Relaxed structures: Pm-3m LaPd3(110) on R-3m Sr3P2O8(01-12)

3 cells of LaPd3(110) on 2 of Sr3P2O8(01-12), with [1-11] along [01-1-1]; the film is strained by +4.7% and +0.4% in the plane and −1.7% along its normal. The learned potential PET-MAD placed the film on the substrate, for up to three pairs of terminations. DFT then relaxed up to 6 Å on each side of the interface, with the rest of the substrate held and the rest of the film rigid, and the same atoms of each slab alone.

The interface (12 La, 80 O, 20 P, 36 Pd and 30 Sr atoms), relaxed in r2SCAN+rVV10:
178
Lattice="0 7.2728 0 -10.7265 0 0 0 0 46.08" pbc="T T F"
O -8.045 3.683 6.785
O -2.681 3.683 6.785
Sr -5.365 3.048 7.272
Sr -0.002 3.048 7.272
O -8.037 6.2 7.393
O -2.674 6.2 7.393
P -8.043 4.766 7.876
P -2.68 4.766 7.876
O -9.35 1.553 8.719
O -6.74 1.552 8.72
O -3.987 1.553 8.719
O -1.377 1.552 8.72
O -9.318 4.544 8.79
O -6.769 4.541 8.792
O -3.955 4.544 8.79
O -1.406 4.541 8.792
Sr -10.725 6.704 8.895
Sr -5.361 6.704 8.895
P -8.045 1.377 9.528
P -2.682 1.377 9.528
O -8.045 7.269 10.209
O -2.681 7.269 10.209
O -8.047 2.47 10.644
O -2.683 2.47 10.644
Sr -10.725 2.969 10.568
Sr -5.362 2.969 10.568
O -5.364 5.542 11.107
O -0.001 5.542 11.107
Sr -8.044 5.032 11.178
Sr -2.681 5.032 11.178
O -5.363 0.746 11.534
O 0 0.746 11.534
P -5.363 6.643 12.2
P 0 6.643 12.2
O -9.469 3.477 12.887
O -6.621 3.477 12.887
O -4.105 3.477 12.887
O -1.258 3.477 12.887
Sr -8.045 1.34 12.984
Sr -2.682 1.34 12.984
O -9.469 6.476 13.081
O -6.621 6.476 13.081
O -4.105 6.476 13.081
O -1.258 6.476 13.081
P -5.363 3.31 13.768
P 0 3.31 13.768
O -5.363 1.927 14.419
O 0 1.927 14.419
Sr -8.045 4.933 14.715
Sr -2.682 4.933 14.715
O -5.363 4.404 14.858
O 0 4.404 14.858
O -8.045 0.253 15.312
O -2.682 0.253 15.312
Sr -5.363 6.997 15.455
Sr 0 6.997 15.455
O -8.045 2.731 15.751
O -2.682 2.731 15.751
P -8.045 1.348 16.402
P -2.682 1.348 16.402
O -9.303 5.454 17.09
O -6.787 5.454 17.09
O -3.939 5.454 17.09
O -1.424 5.454 17.09
Sr -5.363 3.318 17.187
Sr 0 3.318 17.187
O -9.303 1.181 17.284
O -6.787 1.181 17.284
O -3.939 1.181 17.284
O -1.424 1.181 17.284
P -8.045 5.287 17.971
P -2.682 5.287 17.971
O -8.045 3.904 18.622
O -2.682 3.904 18.622
Sr -5.363 6.911 18.918
Sr 0 6.911 18.918
O -8.045 6.382 19.061
O -2.682 6.382 19.061
O -5.363 2.231 19.515
O 0 2.231 19.515
Sr -8.045 1.702 19.658
Sr -2.682 1.702 19.658
O -5.363 4.709 19.954
O 0 4.709 19.954
P -5.363 3.325 20.605
P 0 3.325 20.605
O -9.469 0.159 21.292
O -6.621 0.159 21.292
O -4.105 0.159 21.292
O -1.258 0.159 21.292
Sr -8.045 5.295 21.389
Sr -2.682 5.295 21.389
O -9.469 3.158 21.486
O -6.621 3.158 21.486
O -4.105 3.158 21.486
O -1.258 3.158 21.486
P -10.724 0.013 22.188
P -5.366 7.271 22.155
O -10.706 5.907 22.846
O -5.384 5.909 22.854
Sr -8.001 1.62 23.092
Sr -2.707 1.579 23.098
O -5.393 1.136 23.187
O -10.711 1.106 23.316
O -8.132 4.236 23.709
O -2.542 4.107 23.785
Sr -10.694 3.772 23.871
Sr -5.371 3.648 23.995
O -2.595 6.609 24.065
O -8.142 6.705 24.333
P -2.65 5.277 24.816
P -8.09 5.253 24.892
O -3.927 1.85 25.226
O -6.944 2.127 25.283
Sr -5.526 7.208 25.287
O -6.759 5.075 25.632
O -3.99 5.137 25.553
Sr -10.514 7.194 25.633
O -9.342 5.002 25.751
O -1.429 5.134 25.766
O -1.691 1.47 26.308
O -9.11 1.853 26.526
P -3.22 1.619 26.563
P -7.575 1.904 26.682
O -6.917 0.617 27.242
O -3.8 0.374 27.279
O -3.489 2.841 27.467
Sr -0.997 3.405 27.635
O -7.11 3.033 27.667
Sr -5.232 4.808 27.666
La -5.345 1.495 29.218
La -8.562 3.995 29.503
La -1.777 6.71 29.51
Pd -10.357 1.566 29.7
Pd -7.096 6.487 29.704
Pd -3.261 4.075 29.808
Pd -0.618 4.111 30.799
Pd -4.344 6.493 30.835
Pd -2.525 1.595 30.929
Pd -5.99 4.015 30.878
Pd -9.694 6.409 30.88
Pd -7.784 1.68 30.994
Pd -5.136 1.63 32.267
Pd -1.561 6.463 32.338
Pd -8.747 4.062 32.377
La -10.533 1.629 32.462
La -3.352 4.077 32.517
La -6.949 6.473 32.49
Pd -2.484 1.603 33.832
Pd -7.816 1.655 33.843
Pd -6.074 4.013 33.812
Pd -0.649 4.081 33.811
Pd -9.642 6.465 33.825
Pd -4.233 6.527 33.811
Pd -10.511 1.631 35.298
Pd -3.359 4.056 35.298
Pd -6.935 6.48 35.298
La -5.148 1.633 35.358
La -8.724 4.057 35.358
La -1.573 6.481 35.358
Pd -7.869 1.581 36.654
Pd -2.418 1.686 36.655
Pd -0.718 4.005 36.654
Pd -5.994 4.111 36.655
Pd -4.294 6.43 36.654
Pd -9.569 6.535 36.655
Pd -5.136 1.634 38.199
Pd -8.712 4.058 38.199
Pd -1.561 6.482 38.199
La -10.502 1.634 38.359
La -3.351 4.058 38.359
La -6.927 6.482 38.359
Pd -2.521 1.542 39.354
Pd -7.747 1.725 39.352
Pd -6.096 3.966 39.354
Pd -0.596 4.15 39.352
Pd -9.672 6.391 39.354
Pd -4.171 6.574 39.352

The strained slab of Pm-3m LaPd3(110) alone (12 La and 36 Pd atoms), relaxed in r2SCAN+rVV10:
48
Lattice="0 7.2728 0 -10.7265 0 0 0 0 23.04" pbc="T T F"
La -5.014 1.606 6.643
La -8.59 4.03 6.642
La -1.439 6.454 6.643
Pd -10.381 1.6 6.788
Pd -3.233 4.024 6.787
Pd -6.806 6.449 6.787
Pd -0.545 4.054 7.95
Pd -7.695 1.63 7.95
Pd -2.338 1.574 7.952
Pd -5.914 3.999 7.952
Pd -9.489 6.422 7.952
Pd -4.12 6.478 7.95
Pd -5.016 1.602 9.438
Pd -8.591 4.026 9.438
Pd -1.441 6.45 9.438
La -10.379 1.602 9.551
La -3.228 4.026 9.551
La -6.803 6.45 9.551
Pd -7.681 1.624 10.898
Pd -2.351 1.579 10.899
Pd -5.926 4.003 10.899
Pd -0.529 4.049 10.898
Pd -9.502 6.427 10.899
Pd -4.105 6.473 10.898
Pd -10.379 1.6 12.377
La -5.017 1.601 12.436
La -8.592 4.025 12.436
Pd -3.228 4.024 12.377
Pd -6.804 6.448 12.377
La -1.441 6.449 12.436
Pd -7.738 1.549 13.733
Pd -2.287 1.655 13.734
Pd -0.587 3.974 13.733
Pd -5.862 4.079 13.734
Pd -4.162 6.398 13.733
Pd -9.438 6.503 13.734
Pd -5.005 1.602 15.278
Pd -8.58 4.026 15.278
Pd -1.429 6.45 15.278
La -10.371 1.602 15.438
La -3.22 4.026 15.438
La -6.796 6.451 15.438
Pd -2.39 1.51 16.433
Pd -7.616 1.694 16.431
Pd -5.965 3.935 16.433
Pd -0.465 4.118 16.431
Pd -9.541 6.359 16.433
Pd -4.04 6.542 16.431

The interface (12 La, 80 O, 20 P, 36 Pd and 30 Sr atoms), relaxed in r2SCAN+rVV10:
178
Lattice="0 7.2728 0 -10.7265 0 0 0 0 46.08" pbc="T T F"
O -8.045 3.683 6.547
O -2.681 3.683 6.547
Sr -5.365 3.048 7.034
Sr -0.002 3.048 7.034
O -8.037 6.2 7.155
O -2.674 6.2 7.155
P -8.043 4.766 7.638
P -2.68 4.766 7.638
O -9.35 1.553 8.481
O -6.74 1.552 8.482
O -3.987 1.553 8.481
O -1.377 1.552 8.482
O -9.318 4.544 8.551
O -6.769 4.541 8.554
O -3.955 4.544 8.551
O -1.406 4.541 8.554
Sr -10.725 6.704 8.656
Sr -5.361 6.704 8.656
P -8.045 1.377 9.289
P -2.682 1.377 9.289
O -8.045 7.269 9.971
O -2.681 7.269 9.971
Sr -10.725 2.969 10.329
Sr -5.362 2.969 10.329
O -8.047 2.47 10.406
O -2.683 2.47 10.406
Sr -8.044 5.032 10.94
Sr -2.681 5.032 10.94
O -5.364 5.542 10.869
O -0.001 5.542 10.869
O -5.363 0.746 11.296
O 0 0.746 11.296
P -5.363 6.643 11.961
P 0 6.643 11.961
O -9.469 3.477 12.649
O -6.621 3.477 12.649
O -4.105 3.477 12.649
O -1.258 3.477 12.649
Sr -8.045 1.34 12.745
Sr -2.682 1.34 12.745
O -9.469 6.476 12.842
O -6.621 6.476 12.842
O -4.105 6.476 12.842
O -1.258 6.476 12.842
P -5.363 3.31 13.53
P 0 3.31 13.53
O -5.363 1.927 14.181
O 0 1.927 14.181
Sr -8.045 4.933 14.477
Sr -2.682 4.933 14.477
O -5.363 4.404 14.62
O 0 4.404 14.62
O -8.045 0.253 15.074
O -2.682 0.253 15.074
Sr -5.363 6.997 15.217
Sr 0 6.997 15.217
O -8.045 2.731 15.513
O -2.682 2.731 15.513
P -8.045 1.348 16.164
P -2.682 1.348 16.164
Sr -5.363 3.318 16.948
Sr 0 3.318 16.948
O -9.303 5.454 16.851
O -6.787 5.454 16.851
O -3.939 5.454 16.851
O -1.424 5.454 16.851
O -9.303 1.181 17.045
O -6.787 1.181 17.045
O -3.939 1.181 17.045
O -1.424 1.181 17.045
P -8.045 5.287 17.732
P -2.682 5.287 17.732
O -8.045 3.904 18.383
O -2.682 3.904 18.383
Sr -5.363 6.911 18.68
Sr 0 6.911 18.68
O -8.045 6.382 18.823
O -2.682 6.382 18.823
O -5.363 2.231 19.276
O 0 2.231 19.276
Sr -8.045 1.702 19.419
Sr -2.682 1.702 19.419
O -5.363 4.709 19.716
O 0 4.709 19.716
P -5.363 3.325 20.367
P 0 3.325 20.367
O -9.469 0.159 21.054
O -6.621 0.159 21.054
O -4.105 0.159 21.054
O -1.258 0.159 21.054
O -9.469 3.158 21.248
O -6.621 3.158 21.248
O -4.105 3.158 21.248
O -1.258 3.158 21.248
Sr -8.045 5.295 21.151
Sr -2.682 5.295 21.151
P -5.364 0.012 21.941
P -10.725 7.26 21.928
O -5.372 5.905 22.605
O -0.008 5.882 22.591
Sr -8.076 1.61 22.933
Sr -2.644 1.577 22.913
O -10.719 1.087 23.01
O -5.355 1.111 23.05
Sr -5.389 3.715 23.542
O -7.992 4.186 23.461
O -2.761 4.168 23.471
Sr -0.013 3.673 23.655
O -2.832 6.647 24.001
O -7.97 6.663 23.957
P -2.733 5.236 24.611
P -8.023 5.259 24.594
O -1.462 2.054 25.108
O -9.314 2.184 25.168
Sr -10.647 7.249 25.248
Sr -5.385 7.125 25.284
O -6.754 5.028 25.44
O -9.344 5.103 25.359
O -1.393 5.092 25.35
O -3.988 4.965 25.473
O -6.853 1.938 25.593
O -3.81 1.785 25.92
P -8.266 1.871 26.265
P -2.317 1.75 26.355
O -8.586 0.471 26.784
O -1.871 0.387 26.943
Sr -5.397 3.464 26.951
Sr -0.046 4.197 27.163
O -8.357 2.953 27.38
O -1.994 2.764 27.48
Pd -4.5 0.659 28.462
Pd -8.438 6.793 28.853
La -1.612 0.981 29.452
Pd -2.224 4.249 29.555
Pd -4.545 2.993 29.734
La -8.51 3.374 29.805
Pd -10.638 5.743 29.936
Pd -6.688 1.175 30.003
La -5.127 5.81 29.981
Pd -9.533 0.948 31.148
Pd -0.404 3.241 31.259
Pd -7.854 5.886 31.298
Pd -4.11 0.912 31.392
Pd -2.422 6.045 31.411
Pd -6.266 3.633 31.571
La -3.213 3.431 32.639
Pd -1.436 1.051 32.66
La -6.895 0.999 32.829
Pd -8.756 3.399 32.775
La -10.475 5.853 32.782
Pd -5.063 5.863 32.805
Pd -9.549 0.999 34.224
Pd -4.186 0.999 34.224
Pd -5.973 3.423 34.224
Pd -0.61 3.423 34.224
Pd -7.761 5.847 34.224
Pd -2.398 5.847 34.224
La -1.497 1.006 35.645
La -8.649 3.43 35.645
La -5.073 5.854 35.645
Pd -6.849 0.97 35.721
Pd -3.274 3.395 35.721
Pd -10.425 5.819 35.721
Pd -9.473 0.918 37.008
Pd -5.898 3.342 37.008
Pd -2.322 5.766 37.008
Pd -4.227 1.039 37.192
Pd -0.651 3.463 37.192
Pd -7.802 5.887 37.192
Pd -1.669 1.127 38.412
Pd -8.82 3.551 38.412
Pd -5.245 5.976 38.412
La -6.978 1.074 38.704
La -3.402 3.498 38.704
La -10.553 5.922 38.704
Pd -10.035 1.485 39.55
Pd -6.459 3.909 39.55
Pd -2.884 6.333 39.55

The strained slab of Pm-3m LaPd3(110) alone (12 La and 36 Pd atoms), relaxed in r2SCAN+rVV10:
48
Lattice="0 7.2728 0 -10.7265 0 0 0 0 24" pbc="T T F"
Pd -7.362 5.866 6.513
Pd -5.043 1.561 7.077
Pd -1.145 5.072 7.292
La -4.897 5.803 7.615
La -1.518 0.884 7.741
La -8.713 3.482 7.677
Pd -9.682 6.491 7.684
Pd -7.457 0.929 7.886
Pd -3.21 3.347 7.928
Pd -5.959 3.359 9.11
Pd -0.675 3.358 9.278
Pd -7.553 5.685 9.274
Pd -4.038 0.892 9.37
Pd -9.725 1.251 9.396
Pd -2.525 5.858 9.362
Pd -8.594 3.45 10.635
La -10.411 5.826 10.573
Pd -5.083 5.786 10.635
La -6.836 0.97 10.664
Pd -1.505 0.965 10.671
La -3.318 3.392 10.768
Pd -9.536 0.969 12.142
Pd -4.173 0.969 12.142
Pd -5.961 3.394 12.142
Pd -0.598 3.394 12.142
Pd -7.748 5.818 12.142
Pd -2.385 5.818 12.142
Pd -6.836 0.941 13.638
La -1.485 0.976 13.562
La -8.636 3.401 13.562
Pd -3.261 3.365 13.638
Pd -10.412 5.79 13.638
La -5.06 5.825 13.562
Pd -9.461 0.889 14.925
Pd -5.885 3.313 14.925
Pd -2.31 5.737 14.925
Pd -4.214 1.01 15.11
Pd -0.638 3.434 15.11
Pd -7.79 5.858 15.11
Pd -1.657 1.098 16.33
Pd -8.808 3.522 16.33
Pd -5.232 5.946 16.33
La -6.965 1.045 16.622
La -3.389 3.469 16.622
La -10.54 5.893 16.622
Pd -10.022 1.455 17.468
Pd -6.447 3.88 17.468
Pd -2.871 6.304 17.468

The interface (12 La, 80 O, 20 P, 36 Pd and 30 Sr atoms), relaxed in r2SCAN+rVV10:
178
Lattice="0 7.2728 0 -10.7265 0 0 0 0 46.08" pbc="T T F"
O -8.045 3.683 6.756
O -2.681 3.683 6.756
Sr -5.365 3.048 7.243
Sr -0.002 3.048 7.243
O -8.037 6.2 7.364
O -2.674 6.2 7.364
P -8.043 4.766 7.847
P -2.68 4.766 7.847
O -9.35 1.553 8.69
O -6.74 1.552 8.691
O -3.987 1.553 8.69
O -1.377 1.552 8.691
O -9.318 4.544 8.76
O -6.769 4.541 8.763
O -3.955 4.544 8.76
O -1.406 4.541 8.763
Sr -10.725 6.704 8.866
Sr -5.361 6.704 8.866
P -8.045 1.377 9.498
P -2.682 1.377 9.498
O -8.045 7.269 10.18
O -2.681 7.269 10.18
Sr -10.725 2.969 10.539
Sr -5.362 2.969 10.539
O -8.047 2.47 10.615
O -2.683 2.47 10.615
Sr -8.044 5.032 11.149
Sr -2.681 5.032 11.149
O -5.364 5.542 11.078
O -0.001 5.542 11.078
O -5.363 0.746 11.505
O 0 0.746 11.505
P -5.363 6.643 12.171
P 0 6.643 12.171
O -9.469 3.477 12.858
O -6.621 3.477 12.858
O -4.105 3.477 12.858
O -1.258 3.477 12.858
Sr -8.045 1.34 12.955
Sr -2.682 1.34 12.955
O -9.469 6.476 13.052
O -6.621 6.476 13.052
O -4.105 6.476 13.052
O -1.258 6.476 13.052
P -5.363 3.31 13.739
P 0 3.31 13.739
O -5.363 1.927 14.39
O 0 1.927 14.39
Sr -8.045 4.933 14.686
Sr -2.682 4.933 14.686
O -5.363 4.404 14.829
O 0 4.404 14.829
O -8.045 0.253 15.283
O -2.682 0.253 15.283
Sr -5.363 6.997 15.426
Sr 0 6.997 15.426
O -8.045 2.731 15.722
O -2.682 2.731 15.722
P -8.045 1.348 16.373
P -2.682 1.348 16.373
O -9.303 5.454 17.06
O -6.787 5.454 17.06
O -3.939 5.454 17.06
O -1.424 5.454 17.06
Sr -5.363 3.318 17.157
Sr 0 3.318 17.157
O -9.303 1.181 17.254
O -6.787 1.181 17.254
O -3.939 1.181 17.254
O -1.424 1.181 17.254
P -8.045 5.287 17.942
P -2.682 5.287 17.942
O -8.045 3.904 18.593
O -2.682 3.904 18.593
Sr -5.363 6.911 18.889
Sr 0 6.911 18.889
O -8.045 6.382 19.032
O -2.682 6.382 19.032
O -5.363 2.231 19.486
O 0 2.231 19.486
Sr -8.045 1.702 19.629
Sr -2.682 1.702 19.629
O -5.363 4.709 19.925
O 0 4.709 19.925
P -5.363 3.325 20.576
P 0 3.325 20.576
O -9.469 0.159 21.263
O -6.621 0.159 21.263
O -4.105 0.159 21.263
O -1.258 0.159 21.263
Sr -8.045 5.295 21.36
Sr -2.682 5.295 21.36
O -9.469 3.158 21.457
O -6.621 3.158 21.457
O -4.105 3.158 21.457
O -1.258 3.158 21.457
P -5.363 7.267 22.141
P -0.003 7.264 22.146
O -5.345 5.885 22.799
O -0.002 5.874 22.782
Sr -8.037 1.596 23.122
O -5.357 1.088 23.238
Sr -2.684 1.575 23.152
O -0.037 1.074 23.261
O -8.002 4.162 23.662
O -2.606 4.162 23.695
Sr -10.697 3.696 23.778
Sr -5.333 3.673 23.779
O -8.094 6.651 24.071
O -2.659 6.644 24.236
P -2.651 5.222 24.843
P -8.044 5.276 24.751
O -9.34 2.134 25.388
O -3.92 2.123 25.442
Sr -5.227 7.168 25.476
O -6.833 1.869 25.585
O -3.974 5.012 25.6
O -9.332 5.072 25.567
O -6.742 5.143 25.563
Sr -10.662 7.18 25.562
O -1.368 5.028 25.675
O -1.486 1.893 26.111
P -8.167 1.843 26.378
P -2.945 1.841 26.628
O -8.474 0.494 27.027
Sr -5.553 3.684 27.086
O -3.329 0.448 27.165
Sr -10.596 3.624 27.183
O -8.11 3.003 27.398
O -3.207 2.914 27.719
Pd -3.805 0.253 29.321
Pd -9.022 0.48 29.299
Pd -1.789 3.102 29.439
Pd -7.422 2.75 29.515
Pd -0.183 5.371 29.52
Pd -5.383 5.357 29.581
La -1.069 0.53 30.502
La -4.505 2.783 30.541
La -8.15 5.321 30.529
Pd -10.016 2.891 30.641
Pd -6.374 0.465 30.685
Pd -2.802 5.331 30.735
Pd -9.102 0.448 32.053
Pd -3.691 0.452 32.095
Pd -7.177 2.912 32.162
Pd -1.908 2.854 32.166
Pd -5.51 5.229 32.24
Pd -0.078 5.346 32.207
La -6.387 0.445 33.528
Pd -1.01 0.461 33.521
Pd -4.543 2.845 33.539
La -9.916 2.864 33.516
Pd -8.169 5.306 33.531
La -2.785 5.304 33.551
Pd -3.681 0.441 34.999
Pd -9.046 0.455 35.002
Pd -7.257 2.865 34.999
Pd -1.895 2.879 35.002
Pd -5.47 5.303 35.002
Pd -0.106 5.289 34.999
La -1.004 0.449 36.41
La -4.58 2.873 36.41
La -8.155 5.297 36.41
Pd -6.364 0.446 36.519
Pd -9.939 2.87 36.519
Pd -2.788 5.294 36.519
Pd -3.709 0.399 37.98
Pd -9.018 0.497 37.984
Pd -7.285 2.824 37.98
Pd -1.867 2.921 37.984
Pd -0.134 5.248 37.98
Pd -5.442 5.345 37.984
Pd -1.006 0.447 39.157
Pd -4.581 2.872 39.157
Pd -8.157 5.296 39.157
La -6.357 0.454 39.348
La -9.932 2.878 39.348
La -2.781 5.302 39.348

The strained slab of Pm-3m LaPd3(110) alone (12 La and 36 Pd atoms), relaxed in r2SCAN+rVV10:
48
Lattice="0 7.2728 0 -10.7265 0 0 0 0 23.04" pbc="T T F"
Pd -3.768 0.363 6.577
Pd -8.952 0.531 6.579
Pd -7.345 2.785 6.577
Pd -1.803 2.955 6.58
Pd -0.194 5.209 6.578
Pd -5.377 5.382 6.579
La -1 0.447 7.61
La -4.577 2.873 7.612
La -8.151 5.296 7.611
Pd -6.36 0.447 7.78
Pd -9.936 2.87 7.779
Pd -2.786 5.295 7.778
Pd -9.088 0.414 9.274
Pd -3.646 0.48 9.272
Pd -1.937 2.838 9.274
Pd -7.222 2.905 9.272
Pd -5.512 5.263 9.274
Pd -0.069 5.329 9.273
La -6.369 0.448 10.627
Pd -1.004 0.447 10.636
La -9.944 2.872 10.627
Pd -4.579 2.872 10.636
Pd -8.155 5.296 10.636
La -2.793 5.296 10.626
Pd -3.687 0.441 12.097
Pd -9.051 0.455 12.1
Pd -7.263 2.865 12.097
Pd -1.9 2.879 12.1
Pd -5.476 5.303 12.1
Pd -0.111 5.289 12.097
La -1.01 0.449 13.508
La -4.586 2.873 13.508
La -8.161 5.297 13.508
Pd -6.369 0.446 13.618
Pd -9.945 2.87 13.618
Pd -2.794 5.294 13.618
Pd -3.715 0.399 15.078
Pd -9.023 0.497 15.082
Pd -7.29 2.824 15.078
Pd -1.872 2.921 15.082
Pd -0.139 5.248 15.078
Pd -5.448 5.345 15.082
Pd -1.011 0.447 16.255
Pd -4.587 2.872 16.255
Pd -8.162 5.296 16.255
La -6.362 0.454 16.446
La -9.938 2.878 16.446
La -2.787 5.302 16.446
